Relaxed point defects in Bi4As2S3 (P-3m1)

Each is one defect in a periodic cell, named by the atoms that it adds and removes. Nearby atoms may have rearranged, and its site needn't be the most stable one. Unless it was free, the lattice is the bulk crystal's, which may come from another functional.

One interstitial Cl atom (As14Bi28ClS21, charge +3), relaxed in r2SCAN+rVV10:
64
Lattice="8.218 7.117 0 -2.0545 10.6755 0 0 0 16.2386" pbc="T T T"
S 4.216 7.145 0.004
S 2.203 10.678 0.026
S 0.095 7.303 0.061
S 6.366 10.736 0.14
Bi 2.338 13.217 1.597
Bi -0.029 2.445 1.7
Bi 6.154 5.99 1.719
Bi 0.01 9.38 1.681
Bi 3.979 9.533 1.736
Bi 2.109 5.924 1.842
Bi 6.25 12.97 1.775
Cl 0.498 12.068 3.211
As 0.088 4.744 3.412
As 4.207 4.778 3.379
As 2.073 8.319 3.376
As 4.21 11.896 3.353
As 6.256 8.28 3.481
As 6.201 15.547 3.513
As 0.06 0.074 4.349
Bi 2.108 3.621 5.424
Bi 0.003 7.144 5.402
Bi 4.13 7.117 5.374
Bi 6.227 10.778 5.415
Bi 4.088 14.217 5.411
Bi 2.193 10.628 5.452
S 2.1 5.873 6.747
S 4.193 9.522 6.785
S 2.105 13.014 6.785
S 6.217 13.12 6.797
S 0.052 2.704 6.871
S 5.803 5.738 6.938
S 0.317 9.367 6.857
Bi 8.136 7.097 7.133
S 4.08 4.729 9.448
S 0.046 4.847 9.433
S 2.145 8.296 9.403
S 6.264 8.311 9.444
S 4.15 11.915 9.377
S 0.025 11.863 9.453
S 6.185 15.493 9.456
Bi 2.12 10.681 10.725
Bi 6.209 10.761 10.73
Bi 2.041 3.593 10.773
Bi 4.143 7.115 10.758
Bi 0.065 7.192 10.781
Bi 4.084 14.233 10.758
Bi -2.01 10.675 10.896
As 4.187 9.527 12.749
As 0.051 2.437 12.823
As 2.142 5.972 12.757
As 6.226 5.974 12.798
As 0.107 9.552 12.798
As 2.123 13.091 12.781
As 6.247 13.088 12.757
Bi 0.105 4.787 14.334
Bi 4.174 11.906 14.274
Bi 6.274 15.49 14.334
Bi 4.167 4.781 14.38
Bi 2.172 8.349 14.352
Bi 6.215 8.304 14.369
Bi 0.05 11.927 14.412
S 0.064 0.064 16.194
S 2.146 3.56 16.211
S 4.249 14.289 16.211

One interstitial Cl atom (As14Bi28ClS21, charge +5), relaxed in r2SCAN+rVV10:
64
Lattice="8.218 7.117 0 -2.0545 10.6755 0 0 0 16.2386" pbc="T T T"
S 4.292 7.199 0.048
S 1.995 10.686 0.034
S 6.233 10.89 0.049
Bi 6.115 6.02 1.639
Bi 0.114 9.606 1.599
Bi 6.106 13.016 1.593
Bi 1.898 5.907 1.67
Bi 1.977 13.077 1.662
Bi -0.025 2.374 1.806
Bi 4.105 9.406 1.76
As 2.119 8.332 3.343
As 0.061 11.93 3.341
As -0.006 4.822 3.35
As 4.192 4.777 3.354
As 6.202 8.344 3.39
As 4.147 11.969 3.362
Cl 6.233 15.506 3.358
As 3.663 14.005 4.701
Bi 1.887 3.648 5.21
Bi 1.985 10.487 5.26
Bi 0.045 0.11 5.399
Bi 0.044 7.092 5.432
Bi 4.091 7.129 5.372
Bi 6.041 10.654 5.363
S 2.262 13.18 6.283
S 0.052 2.399 6.706
S 2.056 5.978 6.742
S 4.099 9.517 6.745
S 6.239 6.341 6.835
S 0.035 9.518 6.767
S 6.476 12.928 6.841
Bi 4.39 14.461 7.651
S 2.08 8.352 9.34
S 0.029 11.923 9.312
S 0.109 4.738 9.37
S 4.263 4.767 9.441
S 6.187 8.481 9.379
S 4.109 12.063 9.468
S 6.183 15.478 9.521
Bi 2.072 3.534 10.723
Bi 0.113 7.063 10.697
Bi 4.164 7.215 10.683
Bi 8.183 7.242 10.717
Bi 1.967 10.681 10.701
Bi 6.194 10.779 10.745
Bi 4.064 14.226 11.106
As 0.068 2.467 12.715
As 2.116 6.01 12.719
As 0.045 9.581 12.716
As 4.184 9.575 12.706
As 6.226 6.085 12.781
As 2.083 13.1 12.826
As 6.249 13.134 12.812
Bi 2.087 8.372 14.234
Bi 0.102 4.811 14.346
Bi 4.145 4.794 14.343
Bi 6.201 8.397 14.311
Bi 4.202 11.914 14.315
Bi -0.033 11.862 14.367
Bi 6.187 15.506 14.363
S 2.155 3.679 16.198
S 0.141 7.192 16.192
S -1.951 10.762 16.189
S 4.211 14.357 16.164

One interstitial Cl atom (As14Bi28ClS21, charge +2, atomic moments summing to 0.6 μB), loosely relaxed in r2SCAN+rVV10:
64
Lattice="8.218 7.117 0 -2.0545 10.6755 0 0 0 16.2386" pbc="T T T"
S 4.107 14.265 0.01
S 1.93 3.532 0.134
S 0.035 7.146 0.052
S 4.16 7.069 0.059
Cl -2.014 10.695 0.094
S 2.08 10.684 0.097
S 6.11 10.731 0.073
Bi 2.062 5.923 1.948
Bi 4.118 9.512 1.905
Bi 2.05 13.01 1.903
Bi 6.168 13.084 1.94
Bi 0 2.447 2.02
Bi 6.13 5.915 2.019
Bi 0.086 9.47 1.986
As 4.125 4.723 3.522
As 2.085 8.292 3.549
As 0.032 11.877 3.541
As 4.143 11.859 3.51
As 6.2 15.423 3.544
As 0.013 4.768 3.554
As 6.16 8.305 3.564
Bi 4.172 7.093 5.548
Bi -2.015 10.707 5.542
Bi 2.115 10.7 5.536
Bi 4.185 14.237 5.508
Bi 2.098 3.569 5.595
Bi 0.041 7.187 5.587
Bi 6.177 10.68 5.562
S 0.049 2.383 6.919
S 6.23 5.919 6.895
S 2.062 5.958 6.899
S 4.15 9.444 6.874
S 0.062 9.552 6.905
S 2.142 13.062 6.883
S 6.186 13.054 6.911
S 3.991 4.814 9.269
S 4.166 11.58 9.344
S 6.234 8.281 9.449
S 1.974 8.361 9.441
S 0.194 12.002 9.374
S 6.321 15.521 9.375
S -0.008 4.785 9.465
Bi 4.179 14.225 10.313
Bi 4.085 7.199 10.692
Bi -1.817 10.802 10.699
Bi 2.092 3.676 10.801
Bi 6.225 10.63 10.805
Bi 2.122 10.76 10.823
Bi 0.048 7.152 10.876
As 5.29 5.164 12.44
As 0.047 2.442 12.84
As 4.172 9.484 12.827
As 2.062 13.087 12.806
As 6.081 13.139 12.778
As 2.041 5.948 12.867
As 0.104 9.493 12.854
S 6.997 6.461 12.979
Bi -0.012 4.811 14.376
Bi 2.147 8.344 14.449
Bi 0.097 11.915 14.358
Bi 4.114 11.943 14.448
Bi 6.395 15.311 14.536
Bi 6.186 8.586 14.56
Bi 3.962 4.712 14.821

One interstitial Cl atom (As14Bi28ClS21, charge +4, atomic moments summing to 0.6 μB), loosely relaxed in r2SCAN+rVV10:
64
Lattice="8.218 7.117 0 -2.0545 10.6755 0 0 0 16.2386" pbc="T T T"
S 2.195 10.675 0.047
S 4.174 14.25 0.023
S 0.086 7.277 0.056
S 6.348 10.753 0.106
Bi 0.016 2.496 1.615
Bi 0.047 9.381 1.623
Bi 2.291 13.197 1.641
Bi 6.15 5.977 1.688
Bi 3.994 9.531 1.722
Bi 6.226 12.959 1.758
Bi 2.118 5.937 1.853
Cl 0.294 12 3.263
As 0.083 4.75 3.402
As 4.213 4.788 3.389
As 2.091 8.34 3.383
As 4.196 11.885 3.368
As 6.327 8.28 3.451
As 6.223 15.545 3.477
As 8.139 7.069 4.465
Bi 2.134 3.647 5.431
Bi 0.01 7.146 5.401
Bi 4.163 7.116 5.385
Bi 6.244 10.76 5.425
Bi 4.108 14.212 5.426
Bi 2.202 10.639 5.47
S 2.139 5.91 6.748
S 4.194 9.524 6.791
S 2.123 13.037 6.795
S 6.226 13.11 6.797
S 0.087 2.718 6.869
S 5.884 5.767 6.925
S 0.32 9.368 6.855
Bi 8.209 7.135 7.318
S 4.078 4.724 9.411
S 0.042 4.863 9.413
S 2.148 8.29 9.384
S 6.306 8.309 9.44
S -0.005 11.846 9.448
S 4.146 11.904 9.362
S 6.188 15.547 9.456
Bi 4.139 7.093 10.731
Bi 2.134 10.66 10.705
Bi 6.222 10.776 10.72
Bi 4.059 14.231 10.734
Bi 2.027 3.601 10.75
Bi 0.079 7.195 10.762
Bi -2.01 10.681 10.981
As 2.142 5.975 12.737
As 4.181 9.526 12.736
As 6.238 13.098 12.741
As 0.052 2.458 12.817
As 6.212 5.963 12.806
As 0.103 9.539 12.813
As 2.123 13.096 12.753
Bi 0.087 4.804 14.322
Bi 4.176 11.909 14.262
Bi 6.269 15.476 14.341
Bi 4.16 4.766 14.379
Bi 2.177 8.339 14.354
Bi 6.211 8.314 14.367
Bi 0.048 11.928 14.387
S 0.08 0.072 16.19
S 2.126 3.57 16.219
S 4.227 7.156 16.233

One interstitial N atom (As14Bi28NS21, charge -3), relaxed in r2SCAN+rVV10:
64
Lattice="8.218 7.117 0 -2.0545 10.6755 0 0 0 16.2386" pbc="T T T"
Bi 0.033 9.479 1.737
Bi 2.049 13.077 1.718
Bi -0.024 2.343 1.752
Bi 2.03 5.937 1.865
Bi 6.139 5.91 1.856
Bi 4.131 9.483 1.858
Bi 6.153 13.045 1.87
As 0.042 11.851 3.234
As 4.037 11.914 3.347
As 6.275 15.461 3.346
As -0.006 4.63 3.366
As 4.119 4.719 3.409
As 2.071 8.297 3.412
As 6.196 8.293 3.408
Bi 0.099 6.936 5.397
Bi 5.957 10.675 5.414
Bi 4.253 14.42 5.374
Bi 4.107 7.101 5.52
Bi 2.079 3.24 5.707
Bi -1.748 10.87 5.72
Bi 1.768 10.87 5.702
N 0.019 11.882 6.534
S 6.189 13.049 6.736
S 6.178 5.946 6.837
S 0.012 9.071 6.83
S 2.455 13.296 6.831
S -0.378 2.609 6.877
S 2.099 5.928 6.862
S 4.083 9.423 6.863
S 4.086 11.839 9.442
S 6.126 15.43 9.439
S -0.024 4.769 9.45
S 4.057 4.76 9.469
S 2.047 8.318 9.462
S 6.134 8.269 9.457
S -0.048 11.862 9.491
Bi -0.016 7.128 10.806
Bi 4.096 7.115 10.83
Bi 6.142 10.665 10.807
Bi 4.09 14.229 10.805
Bi 2.025 3.56 10.852
Bi 8.202 7.112 10.859
Bi 2.031 10.67 10.851
As 6.156 13.05 12.733
As -0.028 2.37 12.769
As 2.03 5.945 12.772
As 6.145 5.92 12.771
As -0.004 9.494 12.771
As 4.107 9.5 12.775
As 2.045 13.067 12.757
Bi 0.001 4.752 14.401
Bi 4.115 4.758 14.406
Bi 2.069 8.304 14.415
Bi 6.166 8.298 14.418
Bi 0.011 11.872 14.392
Bi 4.129 11.873 14.389
Bi 6.169 15.409 14.413
S 2.022 3.563 16.118
S 0.021 7.098 16.124
S -2.027 10.63 16.109
S 2.082 10.702 16.107
S 6.139 10.658 16.128
S 4.13 14.276 16.124
S 4.105 7.109 16.165

One interstitial N atom (As14Bi28NS21, charge +1), loosely relaxed in r2SCAN+rVV10:
64
Lattice="8.218 7.117 0 -2.0545 10.6755 0 0 0 16.2386" pbc="T T T"
S 2.23 10.597 0.031
S 6.198 10.866 0.004
Bi 6.141 12.933 1.602
Bi 2.02 5.928 1.719
Bi 3.959 9.502 1.667
Bi 0.057 2.307 1.847
Bi 6.137 5.906 1.754
Bi 2.01 13.042 1.785
Bi -0.09 9.502 1.854
As 0.006 4.742 3.322
As 4.113 4.772 3.347
As 2.046 8.31 3.321
As 4.158 11.863 3.306
As 0.068 11.875 3.368
As 6.615 8.012 3.729
As 6.11 15.959 3.802
N 8.008 7.011 4.565
Bi 2.038 3.576 5.327
Bi 2.098 10.638 5.342
Bi 6.156 10.707 5.344
Bi 4.016 14.225 5.35
Bi -0.048 7.107 5.36
Bi 4.06 7.086 5.366
S 2.025 5.911 6.712
S 4.156 9.494 6.72
S 2.022 13.006 6.714
S 6.156 13.077 6.72
S 0.013 2.678 6.793
Bi 8.127 7.071 6.822
S 0.297 9.34 6.797
S 5.763 5.713 6.899
S 4.083 11.874 9.345
S 4.012 4.713 9.409
S -0.019 4.81 9.394
S 2.095 8.267 9.386
S 6.24 8.271 9.373
S -0.038 11.832 9.381
S 6.141 15.471 9.378
Bi 1.98 3.552 10.745
Bi -0.018 7.149 10.743
Bi 2.019 10.623 10.73
Bi 6.132 10.71 10.704
Bi 4.032 14.196 10.717
Bi 4.092 7.071 10.752
Bi 6.146 17.775 10.841
As 2.092 5.936 12.712
As 4.139 9.503 12.71
As 2.064 13.074 12.716
As 6.182 13.072 12.706
As 0.001 2.406 12.766
As 6.177 5.941 12.767
As 0.054 9.509 12.755
Bi 2.087 8.292 14.321
Bi 6.182 8.267 14.32
Bi -0.036 11.878 14.329
Bi 4.13 11.896 14.304
Bi 4.109 4.718 14.369
Bi 0.028 4.796 14.354
Bi 6.187 15.429 14.376
S 2.088 3.579 16.133
S 0.051 7.119 16.13
S -2.009 10.697 16.137
S 4.215 14.247 16.117
S 4.172 7.14 16.196

One interstitial N atom (As14Bi28NS21, charge +3), loosely relaxed in r2SCAN+rVV10:
64
Lattice="8.218 7.117 0 -2.0545 10.6755 0 0 0 16.2386" pbc="T T T"
S 2.045 3.577 0.021
S -0.122 7.146 0.013
S 4.165 7.149 0.014
S 2.095 10.703 0.022
Bi 0.001 2.368 1.743
Bi 4.01 9.54 1.728
Bi 6.216 13.14 1.749
Bi 6.134 5.884 1.796
Bi 2.088 5.975 1.818
Bi 1.98 13.092 1.776
Bi -0.026 9.524 1.881
As 4.12 4.768 3.429
As 2.066 8.346 3.388
As 6.21 8.261 3.419
As -0.008 11.905 3.416
As 6.189 15.412 3.426
As 0.036 4.842 3.46
As 4.041 11.844 3.476
Bi 8.041 7.241 5.299
Bi 6.155 10.646 5.328
Bi 2.063 3.519 5.446
Bi -0.021 6.949 5.401
Bi 4.03 7.143 5.425
Bi 2.226 10.816 5.351
Bi 4.126 14.323 5.401
S 6.182 12.925 6.688
S -0.013 2.367 6.77
S 2.06 5.896 6.8
S 6.116 6.007 6.761
S 4.141 9.567 6.775
S 2.139 13.107 6.782
S -0.07 9.315 7.869
N -1.446 9.338 8.755
S 1.488 8.61 9.119
S 6.177 14.901 9.139
S -0.021 4.698 9.429
S 6.182 8.343 9.38
S 4.086 11.931 9.445
S 0.072 12.113 9.403
S 4.116 4.773 9.478
Bi 0.142 0.162 10.542
Bi -0.094 6.965 10.836
Bi 6.121 10.661 10.776
Bi 2.04 10.819 10.823
Bi 2.04 3.69 10.888
Bi 4.293 7.054 10.898
Bi 3.97 14.197 10.962
As -0.013 2.403 12.778
As 2.089 5.991 12.824
As 6.121 5.998 12.758
As -0.032 9.521 12.776
As 4.076 9.556 12.776
As 2.05 13.081 12.82
As 6.174 13.076 12.82
Bi 2.062 8.383 14.321
Bi 0.051 4.729 14.411
Bi 4.135 4.82 14.438
Bi 6.15 8.383 14.443
Bi -0.066 11.845 14.399
Bi 4.108 11.885 14.449
Bi 6.227 15.402 14.424
S -0.011 0.131 16.183
S 6.196 10.696 16.206
S 4.138 14.24 16.233

One interstitial N atom (As14Bi28NS21, charge -2, atomic moments summing to 0.6 μB), loosely relaxed in r2SCAN+rVV10:
64
Lattice="8.218 7.117 0 -2.0545 10.6755 0 0 0 16.2386" pbc="T T T"
N -0.01 11.833 0.933
Bi 0.15 2.237 1.705
Bi -0.046 9.647 1.726
Bi 1.895 12.916 1.696
Bi 6.058 5.823 1.846
Bi 2.001 6.003 1.859
Bi 4.198 9.46 1.86
Bi 6.153 13.031 1.873
As 0.005 4.741 3.417
As 6.206 8.226 3.449
As 2.095 8.403 3.445
As 4.109 11.837 3.434
As 6.114 15.428 3.435
As 3.991 4.695 3.475
As -0.014 11.842 3.643
Bi 4.122 7.075 5.282
Bi 0.038 7.044 5.391
Bi 6.132 10.646 5.403
Bi 4.155 14.253 5.389
Bi 2.092 3.527 5.502
Bi 2.058 10.644 5.5
Bi -2.043 10.651 5.505
S -0.02 2.358 6.823
S 2.042 5.95 6.788
S 6.159 5.888 6.791
S 0.02 9.442 6.827
S 4.139 9.476 6.781
S 2.08 13.064 6.842
S 6.185 13.05 6.771
S 4.077 4.74 9.437
S 6.166 8.324 9.438
S 2.035 8.353 9.436
S 6.11 15.437 9.45
S -0.001 4.765 9.455
S -0.006 11.874 9.46
S 4.101 11.855 9.461
Bi 0.001 0.001 10.836
Bi 2.057 3.545 10.84
Bi -0.008 7.121 10.826
Bi 4.103 7.131 10.781
Bi 2.054 10.677 10.846
Bi 6.181 10.663 10.842
Bi 4.097 14.227 10.822
As 2.059 5.949 12.729
As 6.158 5.971 12.739
As 4.102 9.503 12.746
As 6.174 13.081 12.704
As 0.046 2.369 12.882
As -0.013 9.564 12.88
As 2.021 13.04 12.886
Bi 0.022 4.802 14.398
Bi 4.137 4.786 14.406
Bi 2.09 8.277 14.402
Bi 6.156 8.312 14.405
Bi 4.188 11.849 14.401
Bi 6.139 15.413 14.385
Bi 0.059 11.868 14.699
S 2.055 3.91 16.143
S 2.363 10.577 16.096
S 7.882 6.929 16.199
S 4.085 7.141 16.225
S -0.001 7.201 16.189
S 6.247 10.682 16.173
S 4.042 14.207 16.205

One interstitial N atom (As14Bi28NS21, atomic moments summing to 0.6 μB), relaxed in r2SCAN+rVV10:
64
Lattice="8.218 7.117 0 -2.0545 10.6755 0 0 0 16.2386" pbc="T T T"
S 2.055 3.575 0.013
S 4.113 7.131 0.01
Bi -0.187 2.446 1.708
Bi -0.031 9.321 1.738
Bi 2.186 13.15 1.718
Bi 2.049 5.903 1.9
Bi 6.152 5.943 1.882
Bi 4.061 9.49 1.884
Bi 6.148 13.053 1.931
As 0.011 11.865 2.899
As 0.029 4.697 3.478
As 4.117 4.71 3.484
As 2.022 8.345 3.475
As 6.198 8.32 3.469
As 4.063 11.861 3.478
As 6.184 15.458 3.482
N -0.004 11.851 4.723
Bi 0.04 7.068 5.523
Bi 6.121 10.638 5.524
Bi 1.946 10.739 5.544
Bi 4.125 14.281 5.534
Bi 2.066 3.412 5.55
Bi 4.105 7.097 5.554
Bi -1.927 10.735 5.573
S 6.102 5.899 6.908
S 2.076 5.986 6.901
S 0.034 9.422 6.938
S 4.165 9.447 6.895
S 6.186 13.039 6.856
S 2.132 13.086 6.938
S -0.038 2.415 6.959
S -0.025 4.758 9.448
S -0.011 11.867 9.448
S 6.139 15.405 9.439
S 4.061 4.756 9.466
S 2.043 8.316 9.47
S 6.157 8.291 9.451
S 4.105 11.859 9.458
Bi 2.031 3.553 10.832
Bi -0.025 7.115 10.81
Bi 4.099 7.108 10.817
Bi 2.044 10.659 10.841
Bi 6.154 10.66 10.806
Bi 4.086 14.221 10.811
Bi 6.165 17.777 10.81
As -0.017 2.352 12.798
As 2.056 5.946 12.806
As 6.164 5.934 12.804
As 0.027 9.515 12.797
As 4.104 9.504 12.817
As 2.037 13.083 12.798
As 6.16 13.058 12.797
Bi 0.023 4.74 14.399
Bi 4.128 4.768 14.425
Bi 2.08 8.307 14.438
Bi 6.174 8.285 14.43
Bi 0.011 11.869 14.419
Bi 4.108 11.872 14.406
Bi 6.188 15.418 14.406
S -0.004 0.034 16.236
S 0.001 6.995 16.201
S 2.059 10.685 16.229
S 6.087 10.724 16.204
S 4.24 14.312 16.198

One interstitial N atom (As14Bi28NS21, charge +2, atomic moments summing to 0.7 μB), loosely relaxed in r2SCAN+rVV10:
64
Lattice="8.218 7.117 0 -2.0545 10.6755 0 0 0 16.2386" pbc="T T T"
S 6.205 10.829 0.029
S 2.171 10.591 0.079
Bi 6.155 12.917 1.601
Bi 6.134 5.915 1.663
Bi 3.962 9.505 1.663
Bi 0.128 2.345 1.798
Bi 2.037 5.942 1.752
Bi -0.042 9.52 1.819
Bi 2.053 13.067 1.801
As 0.026 4.744 3.337
As 4.15 4.804 3.346
As 2.056 8.318 3.346
As 4.175 11.863 3.327
As 0.117 11.897 3.374
As 6.591 8.03 3.681
As 6.093 15.925 3.738
N 7.841 6.918 4.526
Bi 2.065 3.578 5.307
Bi -0.04 7.12 5.354
Bi 4.074 7.078 5.409
Bi 2.128 10.648 5.357
Bi 6.175 10.706 5.362
Bi 4.031 14.212 5.378
S 2.037 5.937 6.714
S 4.171 9.498 6.746
S 2.049 13.015 6.735
S 6.167 13.083 6.733
S 0.059 2.675 6.782
Bi 8.145 7.086 6.817
S 0.278 9.361 6.789
S 5.791 5.71 6.932
S 4.075 11.867 9.341
S 4 4.707 9.409
S -0.032 4.803 9.388
S 2.086 8.268 9.373
S 6.222 8.268 9.37
S -0.063 11.819 9.374
S 6.139 15.479 9.379
Bi 1.95 3.546 10.731
Bi -0.018 7.148 10.72
Bi 4.084 7.061 10.739
Bi 2.013 10.614 10.724
Bi 6.111 10.694 10.704
Bi 4.013 14.181 10.709
Bi 8.189 7.092 10.835
As 2.077 5.932 12.717
As 4.128 9.503 12.712
As 2.068 13.077 12.718
As 6.175 13.066 12.717
As -0.007 2.413 12.774
As 6.16 5.93 12.779
As 0.04 9.508 12.752
Bi 2.071 8.284 14.323
Bi 6.16 8.27 14.319
Bi -0.036 11.875 14.322
Bi 4.13 11.889 14.275
Bi 4.103 4.723 14.35
Bi 0.023 4.788 14.354
Bi 6.188 15.414 14.384
S -1.994 10.712 16.148
S 4.228 14.255 16.132
S 2.047 3.542 16.195
S 0.049 7.164 16.152
S 4.172 7.155 16.193

One interstitial Co atom (As14Bi28CoS21, charge +3, atomic moments summing to 3.4 μB), loosely relaxed in r2SCAN+rVV10:
64
Lattice="8.218 7.117 0 -2.0545 10.6755 0 0 0 16.2386" pbc="T T T"
S -0.001 0.001 0.002
S 2.05 3.517 0.006
S -0.018 7.115 0.039
S 4.121 7.165 -0.001
S 2.041 10.628 0.004
Bi -0.005 2.401 1.796
Bi 6.141 5.905 1.81
Bi 0.017 9.488 1.769
Bi 4.047 9.499 1.804
Bi 6.171 12.977 1.793
Bi 2.104 13.081 1.804
Bi 2.042 5.916 1.897
As 2.07 8.299 3.45
As 6.135 8.342 3.384
As 0.075 11.89 3.37
As 6.173 15.337 3.365
As 4.115 4.708 3.476
As 0.006 4.758 3.473
As 4.119 11.854 3.502
Bi -2.033 10.664 5.014
Bi 4.1 7.181 5.436
Bi 4.219 14.256 5.441
Bi 2.137 3.539 5.463
Bi -0.029 7.088 5.48
Bi 6.153 10.599 5.468
Bi 2.036 10.755 5.468
S 0.03 2.115 6.734
S 6.388 6.062 6.745
S 2.078 5.944 6.798
S 4.109 9.497 6.832
S -0.184 9.607 6.776
S 6.193 13.035 6.845
S 2.112 13.07 6.836
Co -2.054 10.67 8.12
S 4.051 4.727 9.405
S -0.03 4.76 9.396
S 2.053 8.3 9.409
S 4.084 11.852 9.443
S 6.345 8.187 9.468
S -0.225 11.735 9.496
S 6.132 15.677 9.509
Bi 1.945 3.544 10.8
Bi 4.129 7.044 10.771
Bi 0.01 7.199 10.774
Bi 2.06 10.619 10.803
Bi 6.19 10.711 10.761
Bi 4.025 14.258 10.781
Bi 8.196 7.135 11.226
As 2.042 5.94 12.74
As 4.092 9.496 12.792
As 6.157 13.038 12.768
As 2.047 13.087 12.766
As -0.012 2.459 12.876
As 6.089 5.906 12.87
As 0.028 9.452 12.857
Bi 4.121 11.882 14.343
Bi 4.06 4.717 14.436
Bi -0.007 4.821 14.448
Bi 2.116 8.298 14.438
Bi 0.019 11.894 14.431
Bi 6.169 15.397 14.445
Bi 6.146 8.31 14.472
S 6.179 10.678 16.203
S 4.113 14.277 16.235

One interstitial Co atom (As14Bi28CoS21, charge +1, atomic moments summing to 2 μB), loosely relaxed in r2SCAN+rVV10:
64
Lattice="8.218 7.117 0 -2.0545 10.6755 0 0 0 16.2386" pbc="T T T"
S 2.027 3.53 0.008
S -0.022 7.115 0.019
Bi -0.005 2.417 1.81
Bi 6.143 5.938 1.815
Bi 0.017 9.5 1.793
Bi 4.061 9.509 1.812
Bi 6.169 13.029 1.806
Bi 2.085 13.085 1.81
Bi 2.045 5.943 1.87
As 6.133 8.328 3.396
As 0.054 11.884 3.384
As 6.171 15.371 3.394
As 4.105 4.722 3.479
As 0.005 4.751 3.467
As 2.066 8.297 3.468
As 4.115 11.852 3.494
Bi 0.025 0.039 5.164
Bi 4.142 7.197 5.439
Bi 2.104 3.576 5.456
Bi -0.017 7.148 5.469
Bi 6.183 10.642 5.46
Bi 2.036 10.759 5.457
Bi 4.195 14.287 5.455
S 0.019 2.205 6.803
S 2.085 5.95 6.786
S 6.326 6.026 6.786
S 4.116 9.52 6.818
S -0.128 9.571 6.805
S 6.19 13.035 6.82
S 2.093 13.079 6.822
Co 6.158 17.785 8.112
S -0.031 4.789 9.409
S 4.067 4.757 9.409
S 6.284 8.245 9.427
S 2.049 8.312 9.41
S -0.171 11.788 9.444
S 4.08 11.881 9.443
S 6.14 15.6 9.423
Bi 1.983 3.588 10.776
Bi 4.149 7.119 10.767
Bi 0.002 7.223 10.772
Bi 2.036 10.677 10.782
Bi 6.185 10.728 10.767
Bi 4.075 14.309 10.768
Bi 8.206 7.149 11.063
As 2.038 5.949 12.736
As -0.018 2.436 12.842
As 6.101 5.919 12.836
As 0.023 9.473 12.831
As 4.085 9.503 12.765
As 2.047 13.081 12.753
As 6.15 13.051 12.757
Bi 0.005 4.817 14.419
Bi 4.082 4.755 14.418
Bi 2.106 8.328 14.422
Bi 6.152 8.34 14.438
Bi 0.029 11.91 14.408
Bi 4.125 11.894 14.359
Bi 6.17 15.428 14.421
S 4.113 7.12 16.235
S 2.033 10.655 16.235
S 6.161 10.662 16.209
S 4.12 14.246 16.22
S 6.147 17.777 16.237

One interstitial Co atom (As14Bi28CoS21, charge +2, atomic moments summing to 2.8 μB), relaxed in r2SCAN+rVV10:
64
Lattice="8.218 7.117 0 -2.0545 10.6755 0 0 0 16.2386" pbc="T T T"
S 2.039 3.536 0.002
S -0.028 7.108 0.03
S 2.032 10.651 -0.001
Bi 0.001 2.428 1.8
Bi 6.152 5.937 1.801
Bi 0.021 9.516 1.782
Bi 4.041 9.521 1.803
Bi 6.178 13.01 1.786
Bi 2.102 13.103 1.792
Bi 2.047 5.941 1.888
As 6.123 8.342 3.375
As 0.073 11.897 3.357
As 6.171 15.351 3.372
As 4.111 4.722 3.482
As 0.003 4.757 3.469
As 2.061 8.305 3.463
As 4.108 11.853 3.501
Bi 0.043 0.041 5.011
Bi 2.142 3.584 5.447
Bi 4.119 7.224 5.431
Bi 4.216 14.282 5.448
Bi -0.024 7.136 5.474
Bi 6.17 10.643 5.458
Bi 2.045 10.783 5.451
S 6.367 6.063 6.742
S 0.01 2.133 6.762
S 2.09 5.952 6.783
S 4.114 9.531 6.825
S -0.187 9.597 6.769
S 6.192 13.036 6.83
S 2.102 13.086 6.828
Co 8.198 7.107 8.111
S 4.061 4.75 9.403
S -0.028 4.79 9.402
S 2.054 8.304 9.402
S 4.077 11.88 9.447
S 6.337 8.213 9.466
S -0.223 11.745 9.484
S 6.139 15.661 9.469
Bi 1.968 3.585 10.78
Bi 4.144 7.093 10.771
Bi 0.02 7.224 10.777
Bi 2.055 10.652 10.789
Bi 6.193 10.744 10.763
Bi 4.04 14.302 10.779
Bi 8.192 7.146 11.217
As 2.043 5.946 12.729
As 4.088 9.498 12.765
As 6.15 13.045 12.755
As 2.041 13.08 12.753
As -0.015 2.454 12.866
As 6.085 5.907 12.864
As 0.033 9.462 12.851
Bi 4.123 11.892 14.341
Bi 4.068 4.738 14.435
Bi -0.005 4.838 14.44
Bi 2.127 8.322 14.429
Bi 0.026 11.91 14.421
Bi 6.169 15.42 14.429
Bi 6.147 8.331 14.45
S 4.111 7.125 16.234
S 6.166 10.671 16.202
S 4.11 14.243 16.222
S 6.145 17.775 16.236
